Relaxed point defects in In2HfO5 (Cmcm)

Each is one defect in a periodic cell, named by the atoms that it adds and removes. Nearby atoms may have rearranged, and its site needn't be the most stable one. Unless it was free, the lattice is the bulk crystal's, which may come from another functional.

One interstitial In atom (Hf10In21O50, charge +2, atomic moments summing to 0.7 μB), loosely relaxed in r2SCAN:
81
Lattice="0 0 -10.7404 0 10.7583 0 9.8886 5.3792 0" pbc="T T T"
In 1.913 6.906 -10.118
In 5.976 6.905 -10.119
In 9.85 6.867 -10.112
In 3.944 12.235 -10.087
In 7.929 12.245 -10.111
O 7.903 7.59 -9.862
O 9.875 12.968 -9.857
O 1.951 2.181 -9.848
O 5.938 12.938 -9.846
O 3.945 7.237 -9.561
O 3.944 10.192 -9.542
O 7.923 10.276 -9.475
O 9.856 15.656 -9.474
O 2.196 4.88 -9.382
O 5.693 4.879 -9.381
O 3.944 2.726 -8.061
Hf 1.895 3.295 -8.062
Hf 5.994 3.295 -8.059
In 3.944 5.555 -8.061
O 1.964 8.23 -8.06
O 5.926 8.226 -8.061
O 9.844 8.159 -8.061
Hf 0.008 8.885 -8.06
Hf 3.945 8.893 -8.06
Hf 7.883 8.884 -8.061
O 7.934 13.539 -8.06
O 2.199 4.879 -6.74
O 5.694 4.878 -6.739
O 3.945 7.236 -6.562
O 3.945 10.19 -6.576
O 7.926 10.275 -6.646
O 9.854 15.655 -6.644
O 1.951 2.18 -6.274
O 7.903 7.591 -6.26
O 5.938 12.937 -6.274
O 9.876 12.969 -6.261
In 1.914 6.905 -6.004
In 5.977 6.904 -6.004
In 9.85 6.867 -6.01
In 3.945 12.235 -6.034
In 7.929 12.245 -6.012
In 1.973 3.907 -4.701
In 5.918 3.907 -4.7
In 7.894 9.309 -4.69
In 9.884 14.687 -4.688
In 3.945 9.359 -4.58
O 3.946 3.219 -4.513
O 2.005 8.578 -4.503
O 5.887 8.578 -4.503
O 9.879 8.604 -4.499
O 7.899 13.982 -4.5
O 0.015 0.533 -4.072
O 1.922 5.894 -4.106
O 5.97 5.894 -4.106
O 3.944 11.335 -4.069
O 7.875 11.291 -4.073
O 1.968 2.68 -2.69
Hf 1.95 7.295 -2.69
Hf 5.939 7.295 -2.69
Hf 9.886 7.345 -2.69
O 0.003 8.024 -2.69
O 3.945 7.986 -2.69
O 7.886 8.026 -2.69
Hf 7.892 12.723 -2.69
Hf 3.945 12.768 -2.69
O 5.922 13.436 -2.69
O 0.017 0.533 -1.309
O 1.92 5.892 -1.274
O 5.968 5.893 -1.276
O 3.944 11.334 -1.311
O 7.876 11.29 -1.309
O 3.945 3.219 -0.867
O 2.003 8.579 -0.877
O 5.886 8.579 -0.878
O 9.878 8.604 -0.881
O 7.9 13.983 -0.88
In 3.944 9.359 -0.797
In 1.972 3.906 -0.68
In 5.918 3.907 -0.679
In 7.893 9.308 -0.69
In 9.884 14.688 -0.689

O in place of one Hf atom (Hf9In20O51, charge +2, atomic moments summing to 1.7 μB), loosely relaxed in r2SCAN:
80
Lattice="0 0 -10.7404 0 10.7583 0 9.8886 5.3792 0" pbc="T T T"
In 0.008 1.631 -10.096
In 5.95 6.84 -10.064
In 1.862 6.852 -10.078
In 3.953 12.226 -10.113
O 9.808 12.957 -10.06
In 7.874 12.234 -10.049
O 1.99 2.16 -9.856
O 7.921 7.552 -9.871
O 5.899 12.976 -9.898
O 3.92 7.512 -9.809
O 1.936 4.848 -9.498
O 3.994 10.238 -9.494
O 7.898 10.232 -9.487
O 5.987 4.868 -9.449
O 9.862 15.722 -9.171
O 2.279 7.837 -8.165
O 0.001 2.786 -8.068
O 3.937 2.764 -8.052
Hf 1.983 3.47 -8.079
Hf 5.864 3.457 -8.065
O 5.971 8.13 -8.088
Hf 4.069 8.865 -8.062
Hf 7.917 8.856 -8.07
O 0.083 9.633 -8.034
O 7.719 13.199 -7.969
O 9.877 15.714 -6.886
O 1.98 4.852 -6.657
O 3.92 10.258 -6.664
O 5.937 4.855 -6.645
O 7.959 10.23 -6.641
O 1.959 2.185 -6.27
O 7.907 7.562 -6.262
O 5.92 12.927 -6.268
O 4.042 7.611 -6.189
In 2.11 6.833 -6.108
O 0.099 7.564 -6.108
In 5.971 6.832 -6.01
In 9.881 7.019 -6.027
In 3.921 12.233 -6.048
In 7.927 12.217 -6.04
In 1.973 3.912 -4.686
In 5.929 3.895 -4.69
In 3.985 9.28 -4.691
In 7.905 9.298 -4.672
In 9.883 14.625 -4.633
O 3.944 3.187 -4.522
O 1.969 8.583 -4.522
O 7.917 13.954 -4.527
O 5.965 8.592 -4.435
O 9.875 8.587 -4.421
O 9.873 5.876 -4.192
O 2.01 5.908 -4.123
O 5.943 5.876 -4.067
O 3.935 11.261 -4.106
O 7.936 11.288 -4.1
O 1.949 2.573 -2.71
Hf 1.976 7.303 -2.699
Hf 5.919 7.296 -2.681
Hf 9.882 7.256 -2.671
O 3.935 8.021 -2.717
Hf 3.941 12.677 -2.709
Hf 7.878 12.689 -2.676
O 5.914 13.372 -2.742
O 9.884 13.382 -2.701
O 7.912 7.939 -2.639
O 1.965 5.895 -1.311
O 5.857 5.893 -1.273
O 3.938 11.266 -1.316
O 7.82 11.268 -1.301
O 0.011 0.467 -1.174
O 7.859 14.005 -0.958
O -0.001 3.21 -0.94
O 3.935 3.199 -0.933
O 1.978 8.58 -0.891
O 5.889 8.541 -0.847
In 1.983 3.914 -0.715
In 5.899 3.908 -0.69
In 3.931 9.292 -0.707
In 7.88 9.284 -0.697
In 9.855 14.58 -0.695

O in place of one Hf atom (Hf9In20O51, charge -2), loosely relaxed in r2SCAN:
80
Lattice="0 0 -10.7404 0 10.7583 0 9.8886 5.3792 0" pbc="T T T"
O 9.875 12.829 -10.193
In 0.007 1.554 -10.079
In 5.948 6.82 -10.084
In 3.932 12.206 -10.091
In 1.952 6.904 -9.987
O 4.01 7.564 -9.953
In 7.919 12.257 -9.997
O 5.871 12.945 -9.968
O 1.983 2.199 -9.879
O 7.916 7.534 -9.865
O 5.959 4.834 -9.461
O 1.992 4.859 -9.464
O 3.962 10.223 -9.463
O 7.892 10.21 -9.47
O 0.204 10.373 -9.255
O 3.941 2.709 -8.063
O 0.004 2.8 -8.063
Hf 5.922 3.385 -8.063
Hf 1.998 3.46 -8.062
O 2.209 7.844 -8.065
O 5.946 8.076 -8.063
Hf 3.96 8.777 -8.063
Hf 7.891 8.816 -8.063
O 7.642 13.158 -8.065
O 9.289 15.518 -8.053
O 0.246 10.378 -6.876
O 5.959 4.834 -6.665
O 1.992 4.861 -6.663
O 3.966 10.222 -6.662
O 7.893 10.21 -6.656
O 7.918 7.532 -6.261
O 1.984 2.202 -6.244
O 4.009 7.564 -6.173
O 5.871 12.945 -6.159
In 1.95 6.905 -6.141
In 7.92 12.257 -6.132
In 0.009 1.555 -6.044
In 5.948 6.82 -6.044
In 3.932 12.205 -6.037
O 9.875 12.836 -5.936
In 0.001 9.2 -4.796
In 5.905 3.875 -4.694
In 1.971 3.95 -4.693
In 3.985 9.258 -4.699
In 7.919 9.313 -4.687
O 0 3.203 -4.459
O 5.978 8.588 -4.454
O 3.911 3.224 -4.439
O 2.006 8.645 -4.447
O 7.884 14.027 -4.442
O 0.008 0.456 -4.167
O 2.025 5.925 -4.104
O 5.929 5.877 -4.091
O 3.946 11.258 -4.089
O 7.854 11.294 -4.101
Hf 0.004 1.831 -2.691
O 1.936 2.546 -2.692
Hf 1.977 7.34 -2.693
Hf 5.945 7.297 -2.693
O 7.95 7.919 -2.692
O 0 7.961 -2.691
O 3.989 7.992 -2.693
Hf 3.938 12.683 -2.693
Hf 7.912 12.717 -2.694
O 5.902 13.363 -2.695
O 2.031 5.924 -1.285
O 5.93 5.876 -1.296
O 3.949 11.258 -1.297
O 7.85 11.293 -1.288
O 0.012 0.455 -1.216
O 0 3.204 -0.925
O 3.912 3.223 -0.947
O 2.006 8.645 -0.938
O 5.977 8.588 -0.933
O 7.882 14.028 -0.949
In 1.971 3.949 -0.692
In 5.904 3.876 -0.691
In 3.985 9.258 -0.685
In 7.918 9.313 -0.698
In 9.887 14.575 -0.593

O in place of one Hf atom (Hf9In20O51, charge -4), loosely relaxed in r2SCAN:
80
Lattice="0 0 -10.7404 0 10.7583 0 9.8886 5.3792 0" pbc="T T T"
O 9.88 12.655 -10.331
In 0.004 1.392 -10.105
In 5.964 6.826 -10.094
In 3.911 12.203 -10.091
In 1.96 6.896 -10.013
O 4.019 7.555 -9.962
In 7.913 12.262 -10.016
O 5.858 12.934 -9.963
O 1.972 2.208 -9.889
O 7.923 7.554 -9.877
O 5.922 4.837 -9.474
O 2.019 4.854 -9.468
O 3.995 10.217 -9.473
O 7.862 10.217 -9.469
O 0.169 10.268 -9.518
O 3.943 2.7 -8.072
Hf 1.976 3.447 -8.072
Hf 5.934 3.384 -8.072
O 2.225 7.8 -8.082
O 5.938 8.07 -8.074
Hf 3.944 8.765 -8.072
Hf 7.908 8.812 -8.069
O 7.656 13.18 -8.085
O 0 2.815 -8.045
O 5.891 4.84 -6.669
O 2.008 4.872 -6.69
O 4.005 10.22 -6.668
O 7.873 10.242 -6.691
O 0.839 10.29 -6.651
O 9.132 15.679 -6.719
O 1.985 2.236 -6.244
O 4.012 7.564 -6.176
O 7.9 7.604 -6.244
O 5.871 12.943 -6.176
In 0.002 1.445 -6.083
In 5.962 6.831 -6.051
In 1.952 6.913 -6.138
In 3.918 12.209 -6.053
In 7.927 12.284 -6.141
O 9.881 12.754 -5.866
In 9.887 14.634 -4.89
In 1.966 3.946 -4.726
In 5.922 3.877 -4.7
In 3.961 9.257 -4.701
In 7.917 9.322 -4.725
O 3.923 3.224 -4.454
O 5.96 8.601 -4.461
O 9.887 8.62 -4.501
O 2.006 8.617 -4.408
O 7.881 14.006 -4.408
O 2.088 5.91 -4.117
O 5.946 5.884 -4.096
O 9.87 5.876 -4.129
O 3.932 11.264 -4.098
O 7.797 11.29 -4.118
O 1.953 2.587 -2.703
Hf 1.962 7.324 -2.696
Hf 5.95 7.315 -2.702
Hf 9.877 7.261 -2.723
O 4.005 8.005 -2.693
O 7.923 7.99 -2.709
Hf 3.932 12.695 -2.7
Hf 7.924 12.703 -2.695
O 9.887 13.238 -2.689
O 5.886 13.379 -2.693
O 9.826 5.843 -1.385
O 2.115 5.887 -1.304
O 5.947 5.876 -1.31
O 3.925 11.255 -1.309
O 7.763 11.266 -1.303
O 2.015 8.604 -0.964
O 7.876 13.991 -0.951
O 3.917 3.212 -0.94
O 5.971 8.582 -0.927
O 9.886 8.589 -0.916
In 1.959 3.929 -0.684
In 5.912 3.871 -0.701
In 3.973 9.251 -0.696
In 7.927 9.304 -0.685
In 0.004 9.224 -0.509

O in place of one Hf atom (Hf9In20O51, charge +1, atomic moments summing to 0.9 μB), loosely relaxed in r2SCAN:
80
Lattice="0 0 -10.7404 0 10.7583 0 9.8886 5.3792 0" pbc="T T T"
In 0.004 1.635 -10.1
In 5.933 6.851 -10.074
In 3.939 12.216 -10.104
In 7.859 12.234 -10.073
O 9.804 12.95 -10.077
In 1.877 6.875 -10.036
O 1.983 2.169 -9.852
O 7.913 7.548 -9.86
O 5.876 12.961 -9.917
O 3.93 7.54 -9.839
O 1.946 4.857 -9.476
O 5.958 4.866 -9.461
O 3.944 10.232 -9.461
O 7.896 10.23 -9.495
O 9.787 15.725 -9.201
O 0 2.794 -8.063
O 3.937 2.771 -8.056
Hf 1.984 3.48 -8.059
Hf 5.866 3.453 -8.081
O 2.185 7.823 -8.091
O 5.953 8.141 -8.074
Hf 7.904 8.858 -8.069
O 9.877 15.008 -8.062
Hf 4.027 8.83 -8.045
O 7.728 13.215 -8.042
O 9.805 15.726 -6.922
O 5.948 4.855 -6.665
O 3.925 10.246 -6.664
O 7.938 10.243 -6.656
O 1.991 4.851 -6.632
O 1.975 2.161 -6.273
O 7.904 7.562 -6.267
O 5.956 12.921 -6.284
O 4.015 7.59 -6.194
In 2.029 6.855 -6.055
O 0.089 7.577 -6.057
In 3.957 12.23 -6.052
In 8.013 12.255 -6.092
In 5.953 6.835 -6.018
In 9.884 7.017 -6.03
In 1.99 3.917 -4.678
In 5.937 3.886 -4.71
In 0.031 9.196 -4.679
In 3.999 9.276 -4.679
In 7.91 9.313 -4.684
O 3.953 3.184 -4.516
O 7.91 13.976 -4.502
O 2.032 8.624 -4.434
O 5.973 8.586 -4.442
O 9.887 8.582 -4.441
O 9.886 5.85 -4.208
O 2.04 5.896 -4.069
O 5.938 5.871 -4.078
O 3.992 11.267 -4.111
O 7.928 11.296 -4.122
O 1.953 2.551 -2.712
Hf 9.887 7.234 -2.693
Hf 2 7.321 -2.682
Hf 5.935 7.288 -2.682
O 7.934 7.927 -2.665
O 3.974 7.991 -2.665
Hf 3.952 12.669 -2.704
Hf 7.886 12.695 -2.705
O 5.913 13.372 -2.726
O 9.885 13.379 -2.692
O 1.965 5.921 -1.266
O 5.897 5.886 -1.275
O 3.953 11.254 -1.308
O 7.845 11.27 -1.319
O 9.887 5.848 -1.181
O 7.85 13.995 -0.95
O 0.004 3.202 -0.945
O 3.918 3.205 -0.938
O 1.977 8.607 -0.887
O 5.928 8.558 -0.867
In 1.98 3.934 -0.705
In 5.89 3.896 -0.703
In 3.951 9.271 -0.677
In 7.897 9.291 -0.709
In 9.849 14.574 -0.709

O in place of one Hf atom (Hf9In20O51, charge -1, atomic moments summing to 0.9 μB), loosely relaxed in r2SCAN:
80
Lattice="0 0 -10.7404 0 10.7583 0 9.8886 5.3792 0" pbc="T T T"
O 9.886 12.889 -10.206
In 0.008 1.609 -10.128
In 5.944 6.818 -10.085
In 3.946 12.198 -10.087
In 1.948 6.904 -9.977
O 4.007 7.567 -9.953
In 7.939 12.27 -9.986
O 1.98 2.167 -9.87
O 7.921 7.525 -9.861
O 5.886 12.939 -9.943
O 5.969 4.837 -9.455
O 1.965 4.851 -9.466
O 3.947 10.218 -9.456
O 7.923 10.219 -9.468
O 0.098 10.355 -9.192
O 3.937 2.721 -8.063
O 0.006 2.76 -8.063
Hf 5.924 3.388 -8.062
Hf 1.995 3.454 -8.063
O 2.199 7.842 -8.063
O 5.954 8.093 -8.063
Hf 3.964 8.77 -8.062
Hf 7.902 8.822 -8.064
O 7.7 13.221 -8.064
O 9.234 15.568 -8.062
O 0.115 10.356 -6.943
O 5.97 4.836 -6.669
O 1.965 4.851 -6.659
O 3.947 10.217 -6.668
O 7.925 10.219 -6.659
O 1.98 2.167 -6.255
O 7.92 7.524 -6.267
O 4.006 7.566 -6.173
O 5.887 12.938 -6.182
In 1.948 6.903 -6.15
In 7.94 12.271 -6.144
In 0.009 1.609 -6.001
In 5.943 6.818 -6.041
In 3.946 12.198 -6.039
O 9.887 12.891 -5.921
In 5.897 3.875 -4.7
In 1.984 3.956 -4.69
In 3.995 9.252 -4.701
In 7.914 9.325 -4.69
In 9.885 14.541 -4.648
O 0.004 3.208 -4.453
O 3.911 3.206 -4.458
O 5.988 8.581 -4.457
O 2.02 8.656 -4.415
O 7.866 14.028 -4.415
O 0.018 0.454 -4.182
O 2.035 5.927 -4.111
O 5.931 5.871 -4.093
O 3.962 11.25 -4.093
O 7.852 11.298 -4.113
Hf 0.007 1.846 -2.694
O 1.938 2.548 -2.693
Hf 2.019 7.325 -2.693
Hf 5.958 7.284 -2.693
O 7.961 7.915 -2.693
O 4.009 7.972 -2.693
Hf 3.935 12.663 -2.693
Hf 7.871 12.696 -2.694
O 5.883 13.345 -2.693
O 9.886 13.336 -2.692
O 2.039 5.927 -1.274
O 5.932 5.871 -1.292
O 3.963 11.25 -1.293
O 7.854 11.296 -1.275
O 0.018 0.454 -1.205
O 2.02 8.657 -0.972
O 7.865 14.028 -0.973
O 0.005 3.209 -0.935
O 3.912 3.206 -0.928
O 5.986 8.582 -0.93
In 5.897 3.875 -0.682
In 1.985 3.955 -0.695
In 3.994 9.253 -0.682
In 7.914 9.323 -0.696
In 9.883 14.541 -0.738

O in place of one Hf atom (Hf9In20O51, charge -3, atomic moments summing to 0.8 μB), loosely relaxed in r2SCAN:
80
Lattice="0 0 -10.7404 0 10.7583 0 9.8886 5.3792 0" pbc="T T T"
O 9.886 12.71 -10.269
In 5.966 6.821 -10.093
In 9.885 6.799 -10.146
In 3.915 12.203 -10.095
In 1.963 6.884 -10.003
O 4.02 7.557 -9.956
In 7.919 12.26 -10.008
O 5.862 12.935 -9.959
O 1.966 2.196 -9.886
O 7.918 7.569 -9.883
O 2.001 4.845 -9.468
O 5.921 4.834 -9.469
O 3.968 10.216 -9.469
O 7.881 10.221 -9.47
O 0.01 10.311 -9.472
O 3.939 2.697 -8.065
Hf 1.985 3.445 -8.074
Hf 5.923 3.386 -8.072
O 2.222 7.809 -8.076
O 5.944 8.073 -8.065
Hf 3.961 8.768 -8.071
Hf 7.9 8.819 -8.076
O 7.662 13.185 -8.079
O -0.001 2.796 -8.032
O 9.23 15.658 -6.857
O 5.939 4.838 -6.672
O 1.998 4.861 -6.681
O 0.743 10.243 -6.712
O 3.961 10.219 -6.67
O 7.891 10.236 -6.682
O 7.9 7.574 -6.252
O 1.986 2.203 -6.249
O 4.005 7.57 -6.174
O 5.88 12.947 -6.176
In 0.002 1.555 -6.082
In 1.948 6.905 -6.142
In 7.939 12.282 -6.145
In 5.948 6.826 -6.048
In 3.935 12.207 -6.049
O 9.887 12.84 -5.893
In 5.911 3.878 -4.699
In 1.978 3.952 -4.71
In 0.007 9.182 -4.691
In 3.982 9.259 -4.697
In 7.911 9.33 -4.712
O -0.001 3.241 -4.506
O 3.922 3.219 -4.46
O 5.967 8.597 -4.46
O 2.024 8.64 -4.398
O 7.874 14.024 -4.413
O 9.859 5.87 -4.226
O 2.057 5.921 -4.115
O 5.93 5.882 -4.099
O 3.95 11.263 -4.1
O 7.825 11.301 -4.118
O 1.949 2.571 -2.721
Hf 9.884 7.244 -2.739
Hf 1.979 7.323 -2.677
Hf 5.952 7.305 -2.698
O 0 7.895 -2.72
O 4.001 7.985 -2.688
O 7.935 7.957 -2.717
Hf 3.935 12.687 -2.699
Hf 7.911 12.703 -2.682
O 5.891 13.366 -2.695
O 9.887 5.82 -1.418
O 2.08 5.884 -1.299
O 5.954 5.872 -1.305
O 3.936 11.253 -1.306
O 7.806 11.263 -1.304
O 3.915 3.211 -0.944
O 2.004 8.611 -0.945
O 5.971 8.586 -0.938
O 9.886 8.571 -0.936
O 7.883 13.99 -0.948
In 1.96 3.92 -0.689
In 5.914 3.868 -0.696
In 3.974 9.249 -0.694
In 7.924 9.299 -0.691
In 9.888 14.617 -0.47

O in place of one Hf atom (Hf9In20O51, charge -5, atomic moments summing to 0.7 μB), loosely relaxed in r2SCAN:
80
Lattice="0 0 -10.7404 0 10.7583 0 9.8886 5.3792 0" pbc="T T T"
O 0.082 7.597 -10.17
In 3.925 12.25 -10.074
In 6.169 6.7 -9.97
In 2.056 6.946 -10.036
O 4.165 7.601 -9.968
O 5.889 12.968 -10.031
In 7.998 12.385 -9.942
O 1.93 2.191 -9.829
O 8.025 5.169 -9.78
O 8.092 7.687 -9.842
O 1.942 4.895 -9.453
O 5.37 4.835 -9.438
In 9.881 6.299 -9.4
O 4.014 10.247 -9.446
O 8.053 10.3 -9.392
O 7.856 14.687 -9.016
Hf 6.034 3.424 -8.082
Hf 2.057 3.466 -8.06
O 2.317 7.846 -8.088
Hf 4.077 8.768 -8.084
O 3.992 2.658 -8.049
O 6.047 8.079 -8.043
Hf 8.002 8.869 -8.026
O 7.419 12.702 -7.951
O 0.078 2.88 -7.892
O 0.11 10.568 -6.958
O 2.127 4.882 -6.656
O 4.044 10.211 -6.664
O 6.065 4.846 -6.637
O 7.944 10.184 -6.552
O 2.076 2.245 -6.208
O 4.072 7.56 -6.174
O 7.95 7.56 -6.201
In 2.007 6.91 -6.141
O 0.025 7.445 -6.07
In 3.991 12.213 -6.052
In 0.076 1.572 -5.951
In 6.018 6.825 -6.008
In 7.93 12.213 -6.011
O 5.887 13.005 -6.028
In 0.036 9.361 -5.209
In 2.033 3.948 -4.671
In 3.997 9.254 -4.691
In 5.99 3.886 -4.646
In 7.965 9.254 -4.617
O 0.074 3.225 -4.459
O 1.987 8.648 -4.506
O 8.015 14.017 -4.46
O 3.965 3.291 -4.364
O 5.986 8.606 -4.426
O 0.06 0.447 -4.087
O 2.044 5.941 -4.104
O 5.927 5.883 -4.058
O 3.984 11.259 -4.1
O 7.892 11.245 -4.031
O 7.978 7.819 -2.784
O 2.007 2.474 -2.728
Hf 6.001 7.317 -2.653
Hf 2.003 7.36 -2.691
O 4.023 8.03 -2.703
Hf 3.984 12.688 -2.693
Hf 7.97 12.727 -2.665
O 5.945 13.367 -2.722
Hf 0.06 1.824 -2.603
O 0.058 7.861 -2.566
O 0.035 3.486 -1.275
O 2.159 5.942 -1.278
O 5.991 5.905 -1.255
O 4.025 11.263 -1.282
O 7.876 11.357 -1.203
O 0.092 0.515 -1.133
O 7.879 14.074 -1.077
O 3.898 3.222 -0.961
O 6.102 8.666 -0.991
O 2.086 8.685 -0.949
In 4.091 9.262 -0.68
In 9.883 14.631 -0.706
In 1.951 3.933 -0.65
In 5.909 3.91 -0.619
In 8.04 9.364 -0.583

O in place of one In atom (Hf10In19O51, charge +1, atomic moments summing to 1.7 μB), loosely relaxed in r2SCAN:
80
Lattice="0 0 -10.7404 0 10.7583 0 9.8886 5.3792 0" pbc="T T T"
O 0.005 0.882 -10.365
In 5.922 6.852 -10.066
In 3.965 12.23 -10.067
In 1.984 6.875 -10.049
In 7.904 12.257 -10.048
O 2.005 2.26 -9.859
O 3.953 7.574 -9.853
O 7.879 7.642 -9.856
O 5.935 12.953 -9.853
O 0.001 7.697 -9.835
O 0.011 10.424 -9.718
O 5.911 4.87 -9.454
O 3.974 10.25 -9.453
O 1.901 4.893 -9.426
O 7.983 10.276 -9.423
O 3.933 2.743 -8.058
Hf 5.905 3.456 -8.054
O 5.953 8.123 -8.055
O 1.972 8.179 -8.065
Hf 3.982 8.835 -8.052
O 7.917 13.561 -8.067
Hf 1.921 3.44 -8.044
Hf 7.967 8.82 -8.044
O 0 2.83 -7.879
Hf 0 8.768 -7.945
O 5.934 4.867 -6.657
O 3.956 10.246 -6.656
O 0 10.263 -6.663
O 2.022 4.868 -6.641
O 7.872 10.246 -6.64
O 3.955 7.559 -6.271
O 5.932 12.937 -6.273
O 9.887 12.906 -6.33
O 1.981 2.165 -6.222
O 7.906 7.544 -6.222
In 2.005 6.838 -6.033
In 5.928 6.853 -6.041
In 9.887 6.873 -6.001
In 3.959 12.233 -6.043
In 7.882 12.216 -6.034
In 2.014 3.889 -4.706
In 5.943 3.899 -4.705
In -0.001 9.291 -4.66
In 3.946 9.278 -4.703
In 7.876 9.267 -4.705
O 0.001 3.215 -4.463
O 3.982 3.19 -4.486
O 1.957 8.561 -4.506
O 5.908 8.569 -4.486
O 7.931 13.939 -4.507
O 1.986 5.873 -4.077
O 5.927 5.878 -4.084
O 3.959 11.258 -4.085
O 7.901 11.252 -4.077
O 9.887 5.868 -3.943
Hf 0 2.094 -2.707
O 2.002 2.592 -2.724
Hf 2.014 7.277 -2.687
Hf 5.933 7.298 -2.691
O -0.001 7.977 -2.684
O 3.955 7.995 -2.686
O 7.886 7.969 -2.727
Hf 3.955 12.677 -2.692
Hf 7.874 12.656 -2.686
O 5.933 13.375 -2.684
O 2.014 5.915 -1.252
O 5.942 5.889 -1.279
O 3.946 11.268 -1.281
O 7.875 11.294 -1.251
O 9.886 8.787 -1.157
O 0.007 0.557 -1.041
O 3.924 3.201 -0.879
O 1.994 8.601 -0.906
O 5.962 8.582 -0.882
O 7.897 13.981 -0.905
In 0.001 9.121 -0.794
In 5.905 3.904 -0.672
In 3.983 9.285 -0.671
In 1.934 3.913 -0.644
In 7.952 9.292 -0.641

O in place of one In atom (Hf10In19O51, charge -1), loosely relaxed in r2SCAN:
80
Lattice="0 0 -10.7404 0 10.7583 0 9.8886 5.3792 0" pbc="T T T"
In 1.978 6.84 -10.094
In 5.969 6.883 -10.084
In 7.931 12.301 -10.086
In 3.953 12.182 -10.029
O 3.951 7.534 -9.86
O 0.028 7.723 -9.886
O 5.936 12.943 -9.872
O 7.826 7.708 -9.817
O 1.793 1.784 -9.605
O 1.905 4.779 -9.539
O 5.918 4.882 -9.468
O 4.05 10.199 -9.456
O 0.737 10.289 -9.479
O 8.028 10.353 -9.42
O 0.584 0.948 -9.245
O 3.928 2.742 -8.165
Hf 5.914 3.46 -8.086
Hf 7.925 8.841 -8.09
O 7.931 13.601 -8.096
Hf 1.918 3.473 -8.025
O 1.987 8.025 -8.036
O 5.882 8.137 -7.999
Hf 0.054 8.785 -8.01
Hf 3.961 8.793 -8.045
O 9.878 8.449 -7.769
O 5.895 4.864 -6.675
O 3.876 10.235 -6.66
O 9.846 15.644 -6.742
O 2.124 4.875 -6.65
O 7.726 10.272 -6.639
O 2.012 2.169 -6.267
O 7.876 7.555 -6.286
O 5.907 12.946 -6.303
O 9.872 12.926 -6.299
O 3.935 7.554 -6.223
In 5.923 6.866 -6.059
In 9.876 6.911 -6.114
In 3.953 12.222 -6.052
In 1.977 6.844 -6.019
In 7.877 12.23 -6.035
In 1.973 3.874 -4.69
In 5.909 3.907 -4.717
In 3.935 9.265 -4.701
In 7.891 9.278 -4.711
In 9.851 14.712 -4.701
O 3.962 3.187 -4.476
O 1.928 8.592 -4.51
O 5.907 8.586 -4.491
O 9.878 8.609 -4.538
O 7.886 13.961 -4.506
O 0.023 0.563 -4.219
O 1.937 5.88 -4.082
O 5.892 5.883 -4.108
O 3.99 11.256 -4.085
O 7.907 11.288 -4.071
O 7.859 7.929 -2.774
O 2.006 2.586 -2.731
Hf 1.954 7.329 -2.701
Hf 5.918 7.308 -2.704
Hf 9.841 7.311 -2.686
O 3.924 8.01 -2.731
Hf 3.937 12.653 -2.679
Hf 7.896 12.692 -2.658
O 9.863 13.374 -2.693
O 5.901 13.401 -2.633
O 9.814 5.851 -1.477
O 2.033 5.922 -1.298
O 5.839 5.884 -1.296
O 9.858 8.858 -1.264
O 3.916 11.251 -1.267
O 7.846 11.29 -1.268
O 5.938 8.608 -0.954
O 1.984 8.579 -0.923
O 7.916 14.015 -0.872
O 3.845 3.131 -0.775
In 1.884 3.908 -0.782
In 5.88 3.896 -0.673
In 3.963 9.254 -0.683
In 0.033 9.397 -0.72
In 7.953 9.261 -0.598

O in place of one In atom (Hf10In19O51, charge -3), loosely relaxed in r2SCAN:
80
Lattice="0 0 -10.7404 0 10.7583 0 9.8886 5.3792 0" pbc="T T T"
In 2.071 6.898 -10.071
In 3.987 12.309 -10.057
In 7.973 12.269 -10.086
In 6.044 6.732 -9.936
O 4.049 7.628 -9.885
O 0.084 7.659 -9.893
O 5.996 12.978 -9.884
O 2.093 2.318 -9.839
O 7.835 7.723 -9.842
O 7.481 4.79 -9.382
O 5.18 4.86 -9.445
O 1.853 4.951 -9.42
O 4.02 10.294 -9.444
O 8.078 10.322 -9.415
O 8.985 15.436 -9.365
Hf 2.014 3.443 -8.098
Hf 6.033 3.566 -8.129
O 2.01 8.189 -8.09
Hf 8.01 8.801 -8.099
Hf 4.015 8.851 -8.065
O 4.054 2.739 -8.008
O 5.939 8.127 -7.977
O 7.956 13.328 -7.992
Hf 9.858 14.115 -8.001
O 0.061 2.967 -7.807
O 6.076 4.91 -6.654
O 0.131 10.231 -6.72
O 4.001 10.259 -6.656
O 2.162 4.878 -6.635
O 7.793 10.214 -6.635
O 2.057 2.169 -6.271
O 0.034 7.512 -6.272
O 7.94 7.526 -6.268
O 5.986 13.007 -6.257
O 3.966 7.578 -6.25
In 0.059 1.508 -6.096
In 4.031 12.276 -6.087
In 2.025 6.84 -6.021
In 5.96 6.89 -6.027
In 7.905 12.187 -6.049
In 2.025 3.889 -4.702
In 5.993 3.912 -4.712
In 7.958 9.238 -4.702
In 0.046 9.313 -4.693
In 3.99 9.296 -4.697
O 0.052 3.211 -4.528
O 4.015 3.235 -4.486
O 2.004 8.591 -4.49
O 5.954 8.585 -4.474
O 7.981 13.959 -4.501
O 0.017 0.544 -4.191
O 1.974 5.9 -4.061
O 5.89 5.893 -4.074
O 7.967 11.248 -4.087
O 4.048 11.283 -4.115
O 2.053 2.546 -2.777
O 7.932 7.895 -2.775
Hf 0.057 1.923 -2.654
Hf 2.004 7.317 -2.651
O 0.036 7.969 -2.685
O 3.964 8.018 -2.695
Hf 4.007 12.709 -2.7
Hf 7.945 12.67 -2.683
O 5.993 13.376 -2.744
Hf 5.978 7.327 -2.648
O 0.117 0.459 -1.43
O 0.041 3.515 -1.295
O 2.127 5.916 -1.26
O 4.021 11.306 -1.28
O 7.892 11.273 -1.272
O 6.035 5.92 -1.232
O 3.984 3.249 -0.984
O 5.99 8.697 -1.029
O 7.92 13.954 -0.956
O 1.996 8.652 -0.869
In 4.023 9.313 -0.675
In 1.957 3.879 -0.61
In 5.951 3.939 -0.604
In 8.006 9.244 -0.615
In 9.846 14.767 -0.648
